Relaxed structures from a DFT study of H2 adsorbed on Ir(111) precovered with 1.9 acac per nm²

They can include metastable forms and reference structures, such as a clean host or a free molecule. Learned potentials proposed many of the starting structures, and made any amorphous part.

A slab (C15H23Ir150O6), relaxed in rev-vdW-DF2 with the first 100 atoms held:
194
Lattice="13.643 0 0 -6.8215 11.8152 0 0 0 30" pbc="T T F"
Ir 1.364 0.788 6
Ir 4.093 0.788 6
Ir 6.821 0.788 6
Ir 9.55 0.788 6
Ir 12.279 0.788 6
Ir 0 3.151 6
Ir 2.729 3.151 6
Ir 5.457 3.151 6
Ir 8.186 3.151 6
Ir 10.914 3.151 6
Ir -1.364 5.514 6
Ir 1.364 5.514 6
Ir 4.093 5.514 6
Ir 6.822 5.514 6
Ir 9.55 5.514 6
Ir -2.729 7.877 6
Ir 0 7.877 6
Ir 2.729 7.877 6
Ir 5.457 7.877 6
Ir 8.186 7.877 6
Ir -4.093 10.24 6
Ir -1.364 10.24 6
Ir 1.364 10.24 6
Ir 4.093 10.24 6
Ir 6.822 10.24 6
Ir 0 0 8.228
Ir 2.729 0 8.228
Ir 5.457 0 8.228
Ir 8.186 0 8.228
Ir 10.914 0 8.228
Ir -1.364 2.363 8.228
Ir 1.364 2.363 8.228
Ir 4.093 2.363 8.228
Ir 6.822 2.363 8.228
Ir 9.55 2.363 8.228
Ir -2.729 4.726 8.228
Ir 0 4.726 8.228
Ir 2.729 4.726 8.228
Ir 5.457 4.726 8.228
Ir 8.186 4.726 8.228
Ir -4.093 7.089 8.228
Ir -1.364 7.089 8.228
Ir 1.364 7.089 8.228
Ir 4.093 7.089 8.228
Ir 6.821 7.089 8.228
Ir -5.457 9.452 8.228
Ir -2.729 9.452 8.228
Ir 0 9.452 8.228
Ir 2.729 9.452 8.228
Ir 5.457 9.452 8.228
Ir 0 1.575 10.456
Ir 2.729 1.575 10.456
Ir 5.457 1.575 10.456
Ir 8.186 1.575 10.456
Ir 10.914 1.575 10.456
Ir -1.364 3.938 10.456
Ir 1.364 3.938 10.456
Ir 4.093 3.938 10.456
Ir 6.822 3.938 10.456
Ir 9.55 3.938 10.456
Ir -2.729 6.301 10.456
Ir 0 6.301 10.456
Ir 2.729 6.301 10.456
Ir 5.457 6.301 10.456
Ir 8.186 6.301 10.456
Ir -4.093 8.665 10.456
Ir -1.364 8.665 10.456
Ir 1.364 8.665 10.456
Ir 4.093 8.665 10.456
Ir 6.821 8.665 10.456
Ir -5.457 11.027 10.456
Ir -2.729 11.027 10.456
Ir 0 11.027 10.456
Ir 2.729 11.027 10.456
Ir 5.457 11.027 10.456
Ir 1.364 0.788 12.684
Ir 4.093 0.788 12.684
Ir 6.821 0.788 12.684
Ir 9.55 0.788 12.684
Ir 12.279 0.788 12.684
Ir 0 3.151 12.684
Ir 2.729 3.151 12.684
Ir 5.457 3.151 12.684
Ir 8.186 3.151 12.684
Ir 10.914 3.151 12.684
Ir -1.364 5.514 12.684
Ir 1.364 5.514 12.684
Ir 4.093 5.514 12.684
Ir 6.822 5.514 12.684
Ir 9.55 5.514 12.684
Ir -2.729 7.877 12.684
Ir 0 7.877 12.684
Ir 2.729 7.877 12.684
Ir 5.457 7.877 12.684
Ir 8.186 7.877 12.684
Ir -4.093 10.24 12.684
Ir -1.364 10.24 12.684
Ir 1.364 10.24 12.684
Ir 4.093 10.24 12.684
Ir 6.822 10.24 12.684
Ir 0.01 0.002 14.883
Ir 2.744 0.008 14.896
Ir 10.914 0.001 14.88
Ir -1.358 2.372 14.891
Ir 1.372 2.375 14.912
Ir 4.087 2.364 14.907
Ir 6.806 2.355 14.912
Ir 9.556 2.369 14.883
Ir -2.721 4.745 14.917
Ir 2.723 4.717 14.92
Ir 5.451 4.722 14.892
Ir 8.189 4.743 14.894
Ir -4.091 7.101 14.911
Ir -1.37 7.081 14.948
Ir 1.348 7.086 14.922
Ir 4.092 7.085 14.887
Ir 6.834 7.1 14.915
Ir -5.449 9.449 14.91
Ir -2.722 9.448 14.929
Ir -0.01 9.441 14.905
Ir 2.716 9.441 14.891
Ir 5.472 9.443 14.917
Ir 1.346 11.799 14.908
Ir 5.469 0.006 14.956
Ir 0.002 4.728 14.963
Ir -0.009 1.532 17.058
Ir 10.916 1.529 17.093
Ir 5.499 1.601 17.126
Ir 8.208 1.578 17.056
Ir 1.389 3.949 17.126
Ir 9.509 3.915 17.068
Ir 6.853 3.963 17.055
Ir -2.744 6.283 17.109
Ir 0.033 6.312 17.129
Ir 2.777 6.324 17.078
Ir 5.455 6.293 17.074
Ir 4.08 8.662 17.067
Ir 6.779 8.66 17.134
Ir -2.744 11.032 17.07
Ir 2.772 11.038 17.053
Ir 5.459 11.041 17.062
Ir -5.459 11.051 17.061
Ir 0.038 11.052 17.123
Ir 2.712 1.56 17.159
Ir -1.34 3.918 17.167
Ir 4.124 3.944 17.185
Ir 8.208 6.299 17.184
Ir -4.113 8.712 17.153
Ir -1.365 8.666 17.154
Ir 1.388 8.696 17.191
H 10.938 3.149 18.114
H -1.073 4.094 18.727
O 5.377 2.17 19.063
C 4.282 3.003 19.133
O -3.262 6.169 19.067
C 9.092 6.664 19.13
C 0.656 9.31 19.135
O 0.446 10.666 19.063
C 3.021 2.083 19.202
O 1.314 3.755 19.232
O -0.124 6.33 19.221
C -4.427 8.218 19.203
C -0.763 8.629 19.196
O 6.906 8.86 19.237
H 3.29 1.183 19.778
C 1.858 2.752 19.772
C -0.651 7.307 19.814
H -3.524 8.466 19.782
C 8.05 8.884 19.772
H -1.411 9.294 19.791
H 5.376 4.587 20.095
H 8.299 4.903 20.092
H 2.585 9.519 20.062
C 8.31 5.991 20.248
C 1.645 8.981 20.244
C 4.449 4.019 20.252
H 3.607 4.724 20.288
H 7.273 6.354 20.287
H 1.862 7.904 20.291
H 0.873 1.27 20.919
H -4.719 10.409 20.963
C 1.285 2.283 21.073
C -5.468 9.606 21.079
H 4.526 3.487 21.22
H 8.803 6.198 21.218
C -1.065 7.09 21.236
H 1.235 9.318 21.215
H -2.165 7.017 21.253
H 0.48 2.949 21.407
H 7.214 10.036 21.383
H -0.648 6.149 21.616
H 2.07 2.203 21.84
H -0.767 7.937 21.871
H -5.089 8.927 21.86

A slab (C15H23Ir150O6), relaxed in rev-vdW-DF2 with the first 100 atoms held:
194
Lattice="13.643 0 0 -6.8215 11.8152 0 0 0 30" pbc="T T F"
Ir 1.364 0.788 6
Ir 4.093 0.788 6
Ir 6.821 0.788 6
Ir 9.55 0.788 6
Ir 12.279 0.788 6
Ir 0 3.151 6
Ir 2.729 3.151 6
Ir 5.457 3.151 6
Ir 8.186 3.151 6
Ir 10.914 3.151 6
Ir -1.364 5.514 6
Ir 1.364 5.514 6
Ir 4.093 5.514 6
Ir 6.822 5.514 6
Ir 9.55 5.514 6
Ir -2.729 7.877 6
Ir 0 7.877 6
Ir 2.729 7.877 6
Ir 5.457 7.877 6
Ir 8.186 7.877 6
Ir -4.093 10.24 6
Ir -1.364 10.24 6
Ir 1.364 10.24 6
Ir 4.093 10.24 6
Ir 6.822 10.24 6
Ir 0 0 8.228
Ir 2.729 0 8.228
Ir 5.457 0 8.228
Ir 8.186 0 8.228
Ir 10.914 0 8.228
Ir -1.364 2.363 8.228
Ir 1.364 2.363 8.228
Ir 4.093 2.363 8.228
Ir 6.822 2.363 8.228
Ir 9.55 2.363 8.228
Ir -2.729 4.726 8.228
Ir 0 4.726 8.228
Ir 2.729 4.726 8.228
Ir 5.457 4.726 8.228
Ir 8.186 4.726 8.228
Ir -4.093 7.089 8.228
Ir -1.364 7.089 8.228
Ir 1.364 7.089 8.228
Ir 4.093 7.089 8.228
Ir 6.821 7.089 8.228
Ir -5.457 9.452 8.228
Ir -2.729 9.452 8.228
Ir 0 9.452 8.228
Ir 2.729 9.452 8.228
Ir 5.457 9.452 8.228
Ir 0 1.575 10.456
Ir 2.729 1.575 10.456
Ir 5.457 1.575 10.456
Ir 8.186 1.575 10.456
Ir 10.914 1.575 10.456
Ir -1.364 3.938 10.456
Ir 1.364 3.938 10.456
Ir 4.093 3.938 10.456
Ir 6.822 3.938 10.456
Ir 9.55 3.938 10.456
Ir -2.729 6.301 10.456
Ir 0 6.301 10.456
Ir 2.729 6.301 10.456
Ir 5.457 6.301 10.456
Ir 8.186 6.301 10.456
Ir -4.093 8.665 10.456
Ir -1.364 8.665 10.456
Ir 1.364 8.665 10.456
Ir 4.093 8.665 10.456
Ir 6.821 8.665 10.456
Ir -5.457 11.027 10.456
Ir -2.729 11.027 10.456
Ir 0 11.027 10.456
Ir 2.729 11.027 10.456
Ir 5.457 11.027 10.456
Ir 1.364 0.788 12.684
Ir 4.093 0.788 12.684
Ir 6.821 0.788 12.684
Ir 9.55 0.788 12.684
Ir 12.279 0.788 12.684
Ir 0 3.151 12.684
Ir 2.729 3.151 12.684
Ir 5.457 3.151 12.684
Ir 8.186 3.151 12.684
Ir 10.914 3.151 12.684
Ir -1.364 5.514 12.684
Ir 1.364 5.514 12.684
Ir 4.093 5.514 12.684
Ir 6.822 5.514 12.684
Ir 9.55 5.514 12.684
Ir -2.729 7.877 12.684
Ir 0 7.877 12.684
Ir 2.729 7.877 12.684
Ir 5.457 7.877 12.684
Ir 8.186 7.877 12.684
Ir -4.093 10.24 12.684
Ir -1.364 10.24 12.684
Ir 1.364 10.24 12.684
Ir 4.093 10.24 12.684
Ir 6.822 10.24 12.684
Ir 0.01 0.002 14.883
Ir 2.744 0.007 14.896
Ir 10.914 0.001 14.88
Ir -1.358 2.372 14.891
Ir 1.372 2.375 14.912
Ir 4.087 2.364 14.907
Ir 6.806 2.355 14.913
Ir 9.556 2.369 14.883
Ir -2.721 4.745 14.917
Ir 2.723 4.716 14.92
Ir 5.451 4.722 14.892
Ir 8.189 4.743 14.894
Ir -4.091 7.101 14.911
Ir -1.37 7.081 14.948
Ir 1.348 7.086 14.922
Ir 4.092 7.085 14.887
Ir 6.834 7.1 14.915
Ir -5.449 9.448 14.91
Ir -2.722 9.447 14.929
Ir -0.01 9.441 14.905
Ir 2.716 9.441 14.891
Ir 5.472 9.443 14.917
Ir 1.346 11.799 14.908
Ir 5.469 0.006 14.956
Ir 0.002 4.727 14.962
Ir -0.009 1.532 17.058
Ir 10.916 1.53 17.093
Ir 5.498 1.602 17.127
Ir 8.208 1.578 17.057
Ir 1.389 3.949 17.126
Ir 9.509 3.915 17.068
Ir 6.852 3.963 17.055
Ir -2.744 6.282 17.109
Ir 0.033 6.311 17.128
Ir 2.777 6.324 17.078
Ir 5.454 6.293 17.074
Ir 4.08 8.662 17.067
Ir 6.779 8.659 17.134
Ir -2.744 11.032 17.07
Ir 2.772 11.038 17.053
Ir 5.459 11.04 17.062
Ir -5.459 11.051 17.061
Ir 0.038 11.051 17.123
Ir 2.712 1.559 17.157
Ir -1.341 3.918 17.167
Ir 4.124 3.943 17.186
Ir 8.208 6.298 17.184
Ir -4.113 8.712 17.153
Ir -1.365 8.665 17.154
Ir 1.388 8.696 17.191
H 10.935 3.149 18.115
H -1.074 4.095 18.727
O 5.375 2.171 19.064
C 4.277 3.001 19.133
O -3.262 6.168 19.068
C 9.092 6.662 19.13
C 0.656 9.31 19.136
O 0.444 10.666 19.063
C 3.02 2.079 19.203
O 1.312 3.749 19.232
O -0.119 6.329 19.22
C -4.427 8.216 19.203
C -0.763 8.627 19.196
O 6.906 8.859 19.238
H 3.289 1.178 19.776
C 1.849 2.738 19.765
C -0.646 7.306 19.814
H -3.525 8.464 19.783
C 8.05 8.882 19.773
H -1.412 9.291 19.792
H 5.367 4.587 20.099
H 8.3 4.901 20.091
H 2.584 9.522 20.065
C 8.31 5.989 20.247
C 1.644 8.982 20.245
C 4.44 4.017 20.254
H 3.597 4.721 20.287
H 7.273 6.35 20.286
H 1.863 7.906 20.291
H 0.83 1.24 20.857
C 1.25 2.244 21.045
H -4.716 10.4 20.971
C -5.468 9.6 21.083
H 4.515 3.485 21.221
H 8.801 6.195 21.218
H -2.149 6.938 21.243
C -1.056 7.085 21.237
H 1.233 9.317 21.216
H 0.446 2.909 21.382
H 7.214 10.033 21.385
H -0.583 6.178 21.634
H 2.021 2.134 21.823
H -0.821 7.958 21.862
H -5.095 8.917 21.862

A slab (C15H23Ir150O6), relaxed in rev-vdW-DF2 with the first 100 atoms held:
194
Lattice="13.643 0 0 -6.8215 11.8152 0 0 0 30" pbc="T T F"
Ir 1.364 0.788 6
Ir 4.093 0.788 6
Ir 6.821 0.788 6
Ir 9.55 0.788 6
Ir 12.279 0.788 6
Ir 0 3.151 6
Ir 2.729 3.151 6
Ir 5.457 3.151 6
Ir 8.186 3.151 6
Ir 10.914 3.151 6
Ir -1.364 5.514 6
Ir 1.364 5.514 6
Ir 4.093 5.514 6
Ir 6.822 5.514 6
Ir 9.55 5.514 6
Ir -2.729 7.877 6
Ir 0 7.877 6
Ir 2.729 7.877 6
Ir 5.457 7.877 6
Ir 8.186 7.877 6
Ir -4.093 10.24 6
Ir -1.364 10.24 6
Ir 1.364 10.24 6
Ir 4.093 10.24 6
Ir 6.822 10.24 6
Ir 0 0 8.228
Ir 2.729 0 8.228
Ir 5.457 0 8.228
Ir 8.186 0 8.228
Ir 10.914 0 8.228
Ir -1.364 2.363 8.228
Ir 1.364 2.363 8.228
Ir 4.093 2.363 8.228
Ir 6.822 2.363 8.228
Ir 9.55 2.363 8.228
Ir -2.729 4.726 8.228
Ir 0 4.726 8.228
Ir 2.729 4.726 8.228
Ir 5.457 4.726 8.228
Ir 8.186 4.726 8.228
Ir -4.093 7.089 8.228
Ir -1.364 7.089 8.228
Ir 1.364 7.089 8.228
Ir 4.093 7.089 8.228
Ir 6.821 7.089 8.228
Ir -5.457 9.452 8.228
Ir -2.729 9.452 8.228
Ir 0 9.452 8.228
Ir 2.729 9.452 8.228
Ir 5.457 9.452 8.228
Ir 0 1.575 10.456
Ir 2.729 1.575 10.456
Ir 5.457 1.575 10.456
Ir 8.186 1.575 10.456
Ir 10.914 1.575 10.456
Ir -1.364 3.938 10.456
Ir 1.364 3.938 10.456
Ir 4.093 3.938 10.456
Ir 6.822 3.938 10.456
Ir 9.55 3.938 10.456
Ir -2.729 6.301 10.456
Ir 0 6.301 10.456
Ir 2.729 6.301 10.456
Ir 5.457 6.301 10.456
Ir 8.186 6.301 10.456
Ir -4.093 8.665 10.456
Ir -1.364 8.665 10.456
Ir 1.364 8.665 10.456
Ir 4.093 8.665 10.456
Ir 6.821 8.665 10.456
Ir -5.457 11.027 10.456
Ir -2.729 11.027 10.456
Ir 0 11.027 10.456
Ir 2.729 11.027 10.456
Ir 5.457 11.027 10.456
Ir 1.364 0.788 12.684
Ir 4.093 0.788 12.684
Ir 6.821 0.788 12.684
Ir 9.55 0.788 12.684
Ir 12.279 0.788 12.684
Ir 0 3.151 12.684
Ir 2.729 3.151 12.684
Ir 5.457 3.151 12.684
Ir 8.186 3.151 12.684
Ir 10.914 3.151 12.684
Ir -1.364 5.514 12.684
Ir 1.364 5.514 12.684
Ir 4.093 5.514 12.684
Ir 6.822 5.514 12.684
Ir 9.55 5.514 12.684
Ir -2.729 7.877 12.684
Ir 0 7.877 12.684
Ir 2.729 7.877 12.684
Ir 5.457 7.877 12.684
Ir 8.186 7.877 12.684
Ir -4.093 10.24 12.684
Ir -1.364 10.24 12.684
Ir 1.364 10.24 12.684
Ir 4.093 10.24 12.684
Ir 6.822 10.24 12.684
Ir -1.362 2.361 14.891
Ir 1.373 2.364 14.894
Ir 4.103 2.357 14.901
Ir 6.82 2.357 14.903
Ir 9.539 2.356 14.895
Ir -2.73 4.726 14.893
Ir 0.01 4.729 14.887
Ir 2.739 4.739 14.893
Ir 5.474 4.733 14.941
Ir 8.174 4.726 14.938
Ir -1.36 7.092 14.883
Ir 1.378 7.103 14.913
Ir 4.092 7.1 14.909
Ir 9.534 7.086 14.914
Ir -2.738 9.445 14.891
Ir 2.729 9.448 14.921
Ir 5.46 9.44 14.935
Ir 8.176 9.438 14.906
Ir 0.009 9.46 14.946
Ir -6.806 11.799 14.93
Ir -4.109 11.802 14.903
Ir -1.358 11.814 14.902
Ir 1.352 11.812 14.916
Ir 4.099 11.81 14.881
Ir 6.811 7.083 14.95
Ir -2.726 11.031 17.039
Ir -0.006 1.601 17.079
Ir 2.72 1.593 17.07
Ir 10.928 1.581 17.077
Ir -1.346 3.942 17.08
Ir 1.362 3.937 17.08
Ir 4.067 3.904 17.054
Ir 6.85 3.94 17.11
Ir 9.612 3.936 17.057
Ir -2.695 6.303 17.073
Ir -0.002 6.281 17.072
Ir 5.442 6.275 17.107
Ir 8.23 6.296 17.124
Ir -1.391 8.639 17.062
Ir 1.334 8.637 17.127
Ir 0.012 11.023 17.132
Ir -5.442 11.067 17.143
Ir 2.761 11.078 17.067
Ir 5.448 11.055 17.077
Ir 5.433 1.562 17.151
Ir 8.201 1.588 17.186
Ir 2.745 6.281 17.187
Ir -4.076 8.69 17.176
Ir 4.073 8.712 17.162
Ir 6.822 8.665 17.154
O 7.277 3.557 19.044
C 7.453 2.193 19.125
O 4.933 6.146 19.062
C 3.641 6.634 19.129
C -4.782 9.271 19.127
O -4.956 10.636 19.075
C 6.025 1.565 19.194
O 8.035 6.301 19.199
C 3.755 8.193 19.203
C 7.435 8.614 19.198
O 1.441 8.796 19.218
O -0.267 11.046 19.232
C 6 0.229 19.774
H 5.381 2.256 19.76
C 7.512 7.279 19.797
H 4.651 8.447 19.79
C 2.572 8.823 19.777
H 6.796 9.284 19.797
H -2.82 9.375 20.007
H 9.37 2.35 20.098
H 2.873 4.864 20.088
C 2.869 5.951 20.248
C -3.787 8.898 20.216
H 5.659 11.611 20.199
H 8.594 0.754 20.293
C 8.411 1.837 20.252
H 1.826 6.293 20.29
H -3.626 7.812 20.266
H 4.224 0.121 20.917
H 5.718 11.499 20.944
H 3.342 10.355 21.026
C 5.311 0.004 21.083
C 2.653 9.497 21.112
H 7.984 2.174 21.215
H 3.361 6.162 21.218
C 7.084 7.049 21.212
H -4.155 9.261 21.195
H 6.025 7.325 21.317
H 1.665 9.85 21.43
H 7.217 5.994 21.482
H -1.315 10.81 21.464
H 5.61 0.766 21.818
H 7.663 7.697 21.89
H 3.081 8.817 21.865

A slab (C15H23Ir150O6), relaxed in rev-vdW-DF2 with the first 100 atoms held:
194
Lattice="13.643 0 0 -6.8215 11.8152 0 0 0 30" pbc="T T F"
Ir 1.364 0.788 6
Ir 4.093 0.788 6
Ir 6.821 0.788 6
Ir 9.55 0.788 6
Ir 12.279 0.788 6
Ir 0 3.151 6
Ir 2.729 3.151 6
Ir 5.457 3.151 6
Ir 8.186 3.151 6
Ir 10.914 3.151 6
Ir -1.364 5.514 6
Ir 1.364 5.514 6
Ir 4.093 5.514 6
Ir 6.822 5.514 6
Ir 9.55 5.514 6
Ir -2.729 7.877 6
Ir 0 7.877 6
Ir 2.729 7.877 6
Ir 5.457 7.877 6
Ir 8.186 7.877 6
Ir -4.093 10.24 6
Ir -1.364 10.24 6
Ir 1.364 10.24 6
Ir 4.093 10.24 6
Ir 6.822 10.24 6
Ir 0 0 8.228
Ir 2.729 0 8.228
Ir 5.457 0 8.228
Ir 8.186 0 8.228
Ir 10.914 0 8.228
Ir -1.364 2.363 8.228
Ir 1.364 2.363 8.228
Ir 4.093 2.363 8.228
Ir 6.822 2.363 8.228
Ir 9.55 2.363 8.228
Ir -2.729 4.726 8.228
Ir 0 4.726 8.228
Ir 2.729 4.726 8.228
Ir 5.457 4.726 8.228
Ir 8.186 4.726 8.228
Ir -4.093 7.089 8.228
Ir -1.364 7.089 8.228
Ir 1.364 7.089 8.228
Ir 4.093 7.089 8.228
Ir 6.821 7.089 8.228
Ir -5.457 9.452 8.228
Ir -2.729 9.452 8.228
Ir 0 9.452 8.228
Ir 2.729 9.452 8.228
Ir 5.457 9.452 8.228
Ir 0 1.575 10.456
Ir 2.729 1.575 10.456
Ir 5.457 1.575 10.456
Ir 8.186 1.575 10.456
Ir 10.914 1.575 10.456
Ir -1.364 3.938 10.456
Ir 1.364 3.938 10.456
Ir 4.093 3.938 10.456
Ir 6.822 3.938 10.456
Ir 9.55 3.938 10.456
Ir -2.729 6.301 10.456
Ir 0 6.301 10.456
Ir 2.729 6.301 10.456
Ir 5.457 6.301 10.456
Ir 8.186 6.301 10.456
Ir -4.093 8.665 10.456
Ir -1.364 8.665 10.456
Ir 1.364 8.665 10.456
Ir 4.093 8.665 10.456
Ir 6.821 8.665 10.456
Ir -5.457 11.027 10.456
Ir -2.729 11.027 10.456
Ir 0 11.027 10.456
Ir 2.729 11.027 10.456
Ir 5.457 11.027 10.456
Ir 1.364 0.788 12.684
Ir 4.093 0.788 12.684
Ir 6.821 0.788 12.684
Ir 9.55 0.788 12.684
Ir 12.279 0.788 12.684
Ir 0 3.151 12.684
Ir 2.729 3.151 12.684
Ir 5.457 3.151 12.684
Ir 8.186 3.151 12.684
Ir 10.914 3.151 12.684
Ir -1.364 5.514 12.684
Ir 1.364 5.514 12.684
Ir 4.093 5.514 12.684
Ir 6.822 5.514 12.684
Ir 9.55 5.514 12.684
Ir -2.729 7.877 12.684
Ir 0 7.877 12.684
Ir 2.729 7.877 12.684
Ir 5.457 7.877 12.684
Ir 8.186 7.877 12.684
Ir -4.093 10.24 12.684
Ir -1.364 10.24 12.684
Ir 1.364 10.24 12.684
Ir 4.093 10.24 12.684
Ir 6.822 10.24 12.684
Ir 5.464 -0.001 14.902
Ir -1.362 2.361 14.891
Ir 1.373 2.364 14.894
Ir 4.103 2.357 14.9
Ir 6.82 2.357 14.903
Ir 9.539 2.356 14.896
Ir -2.73 4.726 14.892
Ir 0.01 4.729 14.887
Ir 2.739 4.738 14.893
Ir 5.474 4.733 14.941
Ir 8.174 4.726 14.938
Ir -1.36 7.093 14.883
Ir 1.378 7.103 14.913
Ir 4.092 7.1 14.909
Ir 6.811 7.082 14.95
Ir 9.534 7.087 14.914
Ir -2.738 9.445 14.891
Ir 2.729 9.448 14.921
Ir 5.46 9.44 14.935
Ir 8.177 9.438 14.906
Ir 0.009 9.46 14.947
Ir -6.806 11.799 14.929
Ir -4.108 11.802 14.903
Ir 1.352 11.812 14.916
Ir 4.099 11.81 14.881
Ir -2.725 11.031 17.039
Ir -0.007 1.601 17.078
Ir 2.72 1.594 17.069
Ir 10.928 1.581 17.078
Ir -1.347 3.943 17.08
Ir 1.362 3.937 17.079
Ir 4.067 3.904 17.053
Ir 6.85 3.94 17.11
Ir 9.612 3.936 17.057
Ir -2.695 6.303 17.073
Ir -0.002 6.281 17.072
Ir 5.442 6.275 17.108
Ir 8.23 6.296 17.124
Ir -1.391 8.639 17.063
Ir 1.334 8.637 17.128
Ir 0.012 11.023 17.131
Ir -5.443 11.068 17.14
Ir 2.762 11.078 17.067
Ir 5.448 11.056 17.077
Ir 5.433 1.561 17.153
Ir 8.201 1.589 17.187
Ir 2.744 6.281 17.185
Ir -4.076 8.693 17.179
Ir 4.074 8.711 17.161
Ir 6.823 8.663 17.154
O 7.27 3.56 19.044
C 7.453 2.197 19.126
O 4.926 6.137 19.061
C 3.636 6.63 19.127
C -4.784 9.279 19.129
O -4.968 10.643 19.075
C 6.027 1.561 19.195
O 8.048 6.303 19.2
C 3.76 8.187 19.203
C 7.435 8.614 19.197
O 1.448 8.802 19.22
O -0.256 11.044 19.229
C 6.021 0.226 19.782
H 5.381 2.247 19.765
C 7.529 7.281 19.801
H 4.658 8.437 19.789
C 2.583 8.832 19.773
H 6.792 9.28 19.796
H -2.827 9.403 20.014
H 9.37 2.365 20.095
H 2.861 4.864 20.086
C 2.859 5.952 20.245
C -3.79 8.916 20.222
H 8.602 0.766 20.296
C 8.414 1.848 20.252
H 1.817 6.297 20.283
H -3.618 7.832 20.273
H 1.879 0.992 20.508
H 4.29 0.141 20.997
H 1.957 1.562 20.995
H 3.388 10.37 20.993
C 5.38 0.005 21.115
C 2.679 9.53 21.095
H 7.987 2.186 21.216
H 3.349 6.162 21.216
C 7.108 7.053 21.218
H -4.164 9.276 21.199
H 6.01 7.12 21.263
H 1.699 9.912 21.404
H 7.414 6.053 21.549
H -1.243 10.807 21.485
H 5.72 0.76 21.84
H 7.52 7.831 21.877
H 3.089 8.854 21.861
